Relaxed structures: Im-3m Na(110) on I4/mcm Mo5Ge3(110)

11 cells of Na(110) on 4 of Mo5Ge3(110), with [1-1-2] along [1-13]; the film is strained by +4.3% and −3.0% in the plane and −1.1% along its normal. The learned potential PET-MAD placed the film on the substrate, for up to three pairs of terminations. DFT then relaxed up to 6 Å on each side of the interface, with the rest of the substrate held and the rest of the film rigid, and the same atoms of each slab alone.

The interface (Ge48Mo80Na44), relaxed in r2SCAN+rVV10:
172
Lattice="7.4295 6.952 0 -12.3824 6.952 0 0 0 38.4" pbc="T T F"
Ge -8.675 6.952 7.185
Ge -3.723 6.952 7.185
Ge 1.23 6.952 7.185
Ge 6.183 6.952 7.185
Ge -4.944 3.472 7.951
Ge 0.009 3.472 7.951
Ge -7.42 10.424 7.951
Ge -2.468 10.424 7.951
Mo -2.454 2.094 8.196
Mo -7.45 4.859 8.199
Mo -2.497 4.859 8.199
Mo 2.456 4.859 8.199
Mo -9.883 9.046 8.196
Mo -4.931 9.046 8.196
Mo 0.022 9.046 8.196
Mo -4.974 11.812 8.199
Mo 0.116 1.089 9.112
Mo -10.021 5.859 9.12
Mo -5.068 5.859 9.12
Mo -0.115 5.859 9.12
Mo 4.838 5.859 9.12
Mo -7.313 8.041 9.112
Mo -2.36 8.041 9.112
Mo 2.593 8.041 9.112
Mo -3.732 3.487 10.447
Mo -1.222 3.465 10.443
Mo 1.221 3.487 10.447
Mo -8.652 10.416 10.443
Mo -6.208 10.439 10.447
Mo -3.699 10.416 10.443
Mo -1.255 10.439 10.447
Mo 1.254 10.416 10.443
Ge -7.468 5.838 10.508
Ge -2.515 5.838 10.508
Ge 2.438 5.838 10.508
Ge -9.869 8.069 10.508
Ge -4.916 8.069 10.508
Ge 0.037 8.069 10.508
Ge 4.99 8.069 10.508
Ge -4.991 12.79 10.508
Mo 0.002 1.069 11.83
Mo -9.911 5.884 11.829
Mo -4.958 5.884 11.829
Mo -0.005 5.884 11.829
Mo 4.948 5.884 11.829
Mo -7.427 8.021 11.83
Mo -2.474 8.021 11.83
Mo 2.479 8.021 11.83
Ge -4.953 3.476 12.8
Ge 0 3.476 12.8
Ge -7.429 10.428 12.8
Ge -2.477 10.428 12.8
Mo -2.477 2.135 12.881
Mo -7.429 4.817 12.881
Mo -2.477 4.817 12.881
Mo 2.477 4.817 12.881
Mo -9.906 9.087 12.881
Mo -4.953 9.087 12.881
Mo 0 9.087 12.881
Mo -4.953 11.769 12.881
Ge -11.144 6.952 13.94
Ge -8.668 6.952 13.94
Ge -6.191 6.952 13.94
Ge -3.715 6.952 13.94
Ge -1.238 6.952 13.94
Ge 1.238 6.952 13.94
Ge 3.715 6.952 13.94
Ge 6.191 6.952 13.94
Mo 0 2.135 15
Mo -4.953 4.817 15
Mo 0 4.817 15
Mo 4.953 4.817 15
Mo -7.429 9.087 15
Mo -2.477 9.087 15
Mo 2.476 9.087 15
Mo -2.477 11.769 15
Ge -2.477 3.476 15.081
Ge 2.476 3.476 15.081
Ge -4.953 10.428 15.081
Ge 0 10.428 15.081
Mo -7.435 5.875 16.067
Mo -2.483 5.878 16.072
Mo 2.467 5.879 16.07
Mo -9.9 8.028 16.065
Mo -4.944 8.026 16.071
Mo 0.006 8.027 16.072
Mo 4.959 8.03 16.066
Mo -4.958 12.829 16.064
Ge 0.008 1.108 17.384
Mo -6.21 3.494 17.428
Mo -3.695 3.458 17.429
Mo -1.259 3.491 17.427
Mo 1.258 3.458 17.432
Mo 3.693 3.494 17.43
Ge -9.915 5.845 17.386
Ge -4.954 5.836 17.391
Ge -0.005 5.843 17.398
Ge 4.957 5.837 17.378
Ge -7.434 8.07 17.381
Ge -2.472 8.061 17.398
Ge 2.48 8.068 17.39
Mo -6.168 10.413 17.428
Mo -3.734 10.447 17.431
Mo -1.217 10.414 17.427
Mo -7.492 5.885 18.77
Mo -2.538 5.858 18.793
Mo 2.415 5.866 18.772
Mo -9.848 8.037 18.787
Mo -4.892 8.04 18.77
Mo 0.062 8.045 18.792
Mo 5.014 8.018 18.771
Mo -5.01 12.823 18.787
Mo 0.018 2.153 19.668
Mo -4.958 4.8 19.687
Mo -0.046 4.75 19.676
Mo 4.93 4.804 19.661
Mo -7.399 9.107 19.667
Mo 2.486 9.104 19.686
Mo -2.431 9.164 19.672
Mo -2.492 11.757 19.672
Ge -2.49 3.443 19.905
Ge 2.493 3.483 19.925
Ge -4.968 10.424 19.923
Ge 0.019 10.459 19.905
Ge 3.729 6.93 20.733
Ge -6.205 6.968 20.727
Ge -1.245 6.961 20.741
Ge -11.146 6.957 20.767
Na 1.358 6.331 22.082
Na 6.204 6.899 22.113
Na -8.686 7.081 22.109
Na -3.87 7.665 22.087
Na -1.913 4.822 22.52
Na -0.657 9.14 22.537
Na 1.079 2.677 22.567
Na -7.524 10.522 22.59
Na -3.627 11.303 22.57
Na -3.803 2.217 22.654
Na -6.119 4.753 22.655
Na 4.184 6.404 25.224
Na -11.162 7.033 25.229
Na -6.722 7.693 25.192
Na -1.444 2.53 25.504
Na -4.074 5.102 25.535
Na 0.06 5.766 25.463
Na -2.646 8.371 25.492
Na 1.549 9.001 25.541
Na -1.077 11.555 25.493
Na 2.821 3.193 25.623
Na -5.402 10.922 25.617
Na -3.64 2.321 28.315
Na 0.637 2.953 28.315
Na -6.342 4.849 28.315
Na -2.064 5.481 28.315
Na 2.213 6.113 28.315
Na 6.491 6.745 28.315
Na -9.043 7.377 28.315
Na -4.766 8.009 28.315
Na -0.488 8.641 28.315
Na -7.467 10.537 28.315
Na -3.19 11.169 28.315
Na -1.501 2.641 31.237
Na 2.776 3.273 31.237
Na -4.203 5.169 31.237
Na 0.075 5.801 31.237
Na 4.352 6.433 31.237
Na -11.182 7.065 31.237
Na -6.904 7.697 31.237
Na -2.627 8.329 31.237
Na 1.651 8.961 31.237
Na -5.328 10.857 31.237
Na -1.051 11.489 31.237

The strained slab of Im-3m Na(110) alone (Na44), relaxed in r2SCAN+rVV10:
44
Lattice="7.4295 6.952 0 -12.3824 6.952 0 0 0 22.4" pbc="T T F"
Na 0.633 2.986 6.845
Na -2.068 5.51 6.848
Na -4.758 8.044 6.847
Na -3.647 2.351 6.861
Na -6.342 4.878 6.859
Na 2.216 6.144 6.851
Na 6.486 6.779 6.854
Na -9.039 7.417 6.851
Na -0.485 8.671 6.867
Na -7.464 10.576 6.854
Na -3.18 11.204 6.857
Na -1.504 2.652 9.713
Na 2.775 3.285 9.71
Na -4.206 5.184 9.709
Na 0.075 5.809 9.71
Na 4.344 6.447 9.711
Na -11.193 7.098 9.711
Na -6.895 7.725 9.712
Na -2.629 8.341 9.717
Na 1.643 8.974 9.723
Na -5.329 10.888 9.716
Na -1.059 11.526 9.721
Na -3.639 2.341 12.633
Na 0.639 2.973 12.633
Na -6.34 4.869 12.633
Na -2.063 5.501 12.633
Na 2.215 6.133 12.633
Na 6.492 6.765 12.633
Na -9.042 7.397 12.633
Na -4.764 8.029 12.633
Na -0.487 8.661 12.633
Na -7.466 10.557 12.633
Na -3.189 11.189 12.633
Na -1.5 2.661 15.555
Na 2.778 3.293 15.555
Na -4.201 5.189 15.555
Na 0.076 5.821 15.555
Na 4.354 6.453 15.555
Na -11.181 7.085 15.555
Na -6.903 7.717 15.555
Na -2.625 8.349 15.555
Na 1.652 8.981 15.555
Na -5.327 10.877 15.555
Na -1.05 11.509 15.555

The interface (Ge48Mo80Na44), relaxed in r2SCAN+rVV10:
172
Lattice="7.4295 6.952 0 -12.3824 6.952 0 0 0 38.4" pbc="T T F"
Ge -11.149 6.951 7.247
Ge -6.196 6.951 7.247
Ge -1.243 6.951 7.247
Ge 3.71 6.951 7.247
Ge -8.672 6.955 7.253
Ge -3.72 6.955 7.253
Ge 1.233 6.955 7.253
Ge 6.186 6.955 7.253
Ge -4.947 3.475 8.214
Ge 0.006 3.475 8.214
Ge -7.424 10.427 8.214
Ge -2.471 10.427 8.214
Mo -2.477 2.094 8.368
Mo -7.429 4.859 8.368
Mo -2.476 4.859 8.368
Mo 2.477 4.859 8.368
Mo -9.906 9.046 8.368
Mo -4.953 9.046 8.368
Mo 0 9.046 8.368
Mo -4.952 11.811 8.368
Mo -0.002 1.11 9.351
Mo -9.904 5.843 9.356
Mo -4.951 5.843 9.356
Mo 0.002 5.843 9.356
Mo 4.955 5.843 9.356
Mo -7.431 8.062 9.351
Mo -2.478 8.062 9.351
Mo 2.475 8.062 9.351
Mo -6.181 3.475 10.688
Mo -3.729 3.477 10.69
Mo -1.228 3.475 10.688
Mo 1.224 3.477 10.69
Ge -7.428 5.837 10.714
Ge -2.475 5.837 10.714
Ge 2.478 5.837 10.714
Ge -9.909 8.07 10.714
Ge -4.956 8.07 10.714
Ge -0.003 8.07 10.714
Ge 4.95 8.07 10.714
Mo -8.657 10.427 10.688
Mo -6.205 10.429 10.69
Mo -3.704 10.427 10.688
Mo -1.252 10.429 10.69
Ge -4.952 12.789 10.714
Mo -0.002 1.07 12.067
Mo -9.906 5.882 12.065
Mo -4.953 5.882 12.065
Mo 0 5.882 12.065
Mo 4.953 5.882 12.065
Mo -7.431 8.022 12.067
Mo -2.478 8.022 12.067
Mo 2.475 8.022 12.067
Ge -4.953 3.476 13.027
Ge 0 3.476 13.027
Ge -7.429 10.428 13.027
Ge -2.477 10.428 13.027
Mo -2.477 2.135 13.108
Mo -7.429 4.817 13.108
Mo -2.477 4.817 13.108
Mo 2.477 4.817 13.108
Mo -9.906 9.087 13.108
Mo -4.953 9.087 13.108
Mo 0 9.087 13.108
Mo -4.953 11.769 13.108
Ge -11.144 6.952 14.168
Ge -8.668 6.952 14.168
Ge -6.191 6.952 14.168
Ge -3.715 6.952 14.168
Ge -1.238 6.952 14.168
Ge 1.238 6.952 14.168
Ge 3.715 6.952 14.168
Ge 6.191 6.952 14.168
Mo 0.003 2.131 15.24
Mo -4.957 4.822 15.24
Mo -0.003 4.823 15.239
Mo 4.945 4.816 15.23
Mo -7.43 9.086 15.247
Mo -2.47 9.087 15.23
Mo 2.478 9.081 15.239
Mo -2.477 11.771 15.246
Ge -2.477 3.476 15.299
Ge 2.471 3.478 15.305
Ge -4.953 10.428 15.302
Ge 0.004 10.426 15.305
Mo -7.422 5.878 16.317
Mo -2.472 5.876 16.319
Mo 2.474 5.885 16.318
Mo -9.916 8.025 16.316
Mo -4.959 8.023 16.304
Mo 0.002 8.02 16.318
Mo 4.946 8.028 16.319
Mo -4.948 12.833 16.304
Ge -0.014 1.12 17.631
Mo -3.699 3.478 17.642
Mo -1.257 3.473 17.642
Mo 3.695 3.479 17.65
Ge -9.879 5.84 17.641
Ge -4.944 5.831 17.631
Ge -0.009 5.822 17.64
Ge 4.954 5.83 17.614
Ge -7.455 8.062 17.641
Ge -2.477 8.075 17.615
Ge 2.484 8.081 17.643
Mo -6.172 10.425 17.649
Mo -3.736 10.431 17.649
Mo -1.221 10.426 17.647
Mo 1.258 3.476 17.657
Mo 1.217 10.427 17.657
Mo 2.476 5.854 18.923
Mo -0.002 8.046 18.924
Mo -4.965 8.072 18.89
Mo -4.94 12.785 18.89
Mo -7.404 5.849 18.963
Mo -2.467 5.881 18.967
Mo 4.941 8.022 18.972
Mo -9.936 8.059 18.952
Mo -0.004 2.245 19.871
Mo -4.951 4.709 19.871
Mo 0.014 4.711 19.898
Mo 4.959 4.76 19.874
Mo -2.491 9.148 19.874
Mo -7.41 9.232 19.858
Mo 2.458 9.197 19.899
Mo -2.499 11.628 19.861
Ge -2.477 3.478 20.105
Ge 2.505 3.473 20.181
Ge -4.957 10.43 20.215
Ge -0.034 10.426 20.169
Na -8.743 7.005 21.892
Na -4.994 7.604 21.893
Na -4.985 13.281 21.889
Na 2.598 6.031 21.997
Na -0.14 7.896 22.006
Na -2.358 5.471 22.241
Na -2.655 1.53 22.266
Na 0.965 2.931 22.772
Na -6.069 4.153 22.753
Na -7.194 10.395 22.812
Na -2.783 10.489 22.809
Na 0.346 5.476 25.305
Na 4.736 6.066 25.327
Na -10.836 6.684 25.293
Na -6.615 7.293 25.294
Na -2.36 7.9 25.322
Na 2.038 8.517 25.292
Na -1.174 2.275 25.542
Na -3.888 4.757 25.519
Na 3.095 2.913 25.625
Na -5.001 10.461 25.621
Na -0.731 11.062 25.633
Na -3.318 1.932 28.302
Na 0.96 2.564 28.302
Na -6.019 4.46 28.302
Na -1.742 5.092 28.302
Na 2.536 5.724 28.302
Na -8.721 6.988 28.302
Na -4.444 7.62 28.302
Na -0.166 8.252 28.302
Na -7.145 10.148 28.302
Na -2.868 10.78 28.302
Na -5.569 13.308 28.302
Na -1.179 2.252 31.224
Na -3.881 4.78 31.224
Na 0.397 5.412 31.224
Na 4.675 6.044 31.224
Na -10.86 6.676 31.224
Na -6.582 7.308 31.224
Na -2.305 7.94 31.224
Na 1.973 8.572 31.224
Na -9.284 9.836 31.224
Na -5.006 10.468 31.224
Na -0.729 11.1 31.224

The interface (Ge48Mo80Na44), relaxed in r2SCAN+rVV10:
172
Lattice="7.4295 6.952 0 -12.3824 6.952 0 0 0 38.4" pbc="T T F"
Ge -4.946 3.475 7.325
Ge 0.007 3.475 7.325
Ge -7.422 10.427 7.325
Ge -2.469 10.427 7.325
Mo -2.473 2.276 7.605
Mo -7.424 4.679 7.606
Mo -2.471 4.679 7.606
Mo 2.482 4.679 7.606
Mo -9.903 9.228 7.605
Mo -4.95 9.228 7.605
Mo 0.003 9.228 7.605
Mo -4.947 11.631 7.606
Mo 0.002 1.153 8.502
Mo -9.903 5.801 8.506
Mo -4.95 5.801 8.506
Mo 0.003 5.801 8.506
Mo 4.956 5.801 8.506
Mo -7.427 8.105 8.502
Mo -2.474 8.105 8.502
Mo 2.479 8.105 8.502
Mo -6.182 3.475 9.788
Mo -3.729 3.477 9.787
Mo -1.229 3.475 9.788
Mo 1.224 3.477 9.787
Ge -7.43 5.855 9.815
Ge -2.477 5.855 9.815
Ge 2.476 5.855 9.815
Ge -9.91 8.051 9.815
Ge -4.957 8.051 9.815
Ge -0.004 8.051 9.815
Ge 4.949 8.051 9.815
Mo -8.659 10.427 9.788
Mo -6.205 10.429 9.787
Mo -3.706 10.427 9.788
Mo -1.252 10.429 9.787
Ge -4.953 12.807 9.815
Mo -0.002 1.083 11.145
Mo -9.905 5.869 11.144
Mo -4.952 5.869 11.144
Mo 0.001 5.869 11.144
Mo 4.954 5.869 11.144
Mo -7.432 8.035 11.145
Mo -2.479 8.035 11.145
Mo 2.474 8.035 11.145
Ge -4.954 3.477 12.149
Ge -0.001 3.477 12.149
Ge -7.431 10.429 12.149
Ge -2.478 10.429 12.149
Mo -2.476 2.139 12.195
Mo -7.429 4.812 12.196
Mo -2.476 4.812 12.196
Mo 2.477 4.812 12.196
Mo -9.906 9.091 12.195
Mo -4.953 9.091 12.195
Mo 0 9.091 12.195
Mo -4.953 11.764 12.196
Ge -11.144 6.952 13.271
Ge -8.668 6.952 13.271
Ge -6.191 6.952 13.271
Ge -3.715 6.952 13.271
Ge -1.238 6.952 13.271
Ge 1.238 6.952 13.271
Ge 3.715 6.952 13.271
Ge 6.191 6.952 13.271
Mo 0 2.135 14.331
Mo -4.953 4.817 14.331
Mo 0 4.817 14.331
Mo 4.953 4.817 14.331
Mo -7.429 9.087 14.331
Mo -2.477 9.087 14.331
Mo 2.476 9.087 14.331
Mo -2.477 11.769 14.331
Ge -2.477 3.476 14.412
Ge 2.476 3.476 14.412
Ge -4.953 10.428 14.412
Ge 0 10.428 14.412
Mo -7.43 5.896 15.38
Mo -2.475 5.894 15.387
Mo 2.476 5.897 15.386
Mo -9.905 8.014 15.389
Mo -4.95 8.012 15.383
Mo -0.004 8.012 15.387
Mo 4.95 8.013 15.385
Mo -4.949 12.849 15.377
Ge 0 1.137 16.732
Ge -9.906 5.818 16.725
Ge -4.949 5.822 16.722
Ge 0 5.825 16.727
Ge 4.952 5.823 16.723
Ge -7.425 8.093 16.732
Ge -2.472 8.082 16.74
Ge 2.47 8.088 16.74
Mo -3.692 3.473 16.767
Mo -1.263 3.475 16.765
Mo 1.259 3.476 16.762
Mo 3.691 3.474 16.76
Mo -6.171 10.428 16.765
Mo -3.737 10.42 16.762
Mo -1.222 10.422 16.756
Mo 1.217 10.425 16.754
Mo -7.441 5.855 18.047
Mo -4.933 12.796 18.048
Mo -2.482 5.846 18.078
Mo 2.487 5.859 18.076
Mo -9.898 8.044 18.086
Mo -4.945 8.05 18.078
Mo -0.015 8.04 18.099
Mo 4.951 8.044 18.084
Mo 4.943 4.749 19.044
Mo -4.967 4.755 19.042
Mo -0.002 4.76 19.048
Mo 0.003 2.182 19.078
Mo -7.449 9.128 19.085
Mo -2.487 9.122 19.093
Mo 2.477 9.127 19.093
Mo -2.481 11.708 19.059
Ge -2.468 3.461 19.238
Ge 2.47 3.492 19.225
Ge -4.952 10.439 19.225
Ge -0.002 10.442 19.183
Ge 6.209 6.845 20.148
Ge -6.198 6.933 20.108
Ge -8.668 6.868 20.228
Ge -3.734 6.904 20.237
Ge -1.241 6.888 20.213
Ge 1.24 6.937 20.202
Ge 3.736 6.948 20.22
Ge -11.156 6.977 20.18
Na -0.315 9.306 21.799
Na -3.895 4.183 21.946
Na -9.655 9.041 21.924
Na -5.213 9.075 21.883
Na -1.287 1.829 22.215
Na 0.389 4.883 22.205
Na -3.22 11.939 22.239
Na 4.906 5.005 22.252
Na -7.057 5.698 22.534
Na 2.497 7.782 22.741
Na -2.461 7.085 22.898
Na -7.215 9.115 25.113
Na 0.929 1.554 25.217
Na -6.006 3.377 25.239
Na -1.836 4.101 25.241
Na -2.799 9.717 25.246
Na 2.569 4.666 25.251
Na -5.479 12.179 25.295
Na -4.641 6.592 25.418
Na -0.048 7.177 25.42
Na -8.811 5.964 25.464
Na 4.317 7.805 25.497
Na -1.169 1.188 28.169
Na -3.871 3.716 28.169
Na 0.407 4.348 28.169
Na 4.684 4.98 28.169
Na -6.573 6.244 28.169
Na -2.295 6.876 28.169
Na 1.983 7.508 28.169
Na -9.274 8.772 28.169
Na -4.997 9.404 28.169
Na -0.719 10.036 28.169
Na -3.421 12.564 28.169
Na 0.97 1.508 31.091
Na -6.01 3.404 31.091
Na -1.732 4.036 31.091
Na 2.546 4.668 31.091
Na -8.711 5.932 31.091
Na -4.434 6.564 31.091
Na -0.156 7.196 31.091
Na 4.122 7.828 31.091
Na -7.135 9.092 31.091
Na -2.858 9.724 31.091
Na -5.559 12.252 31.091
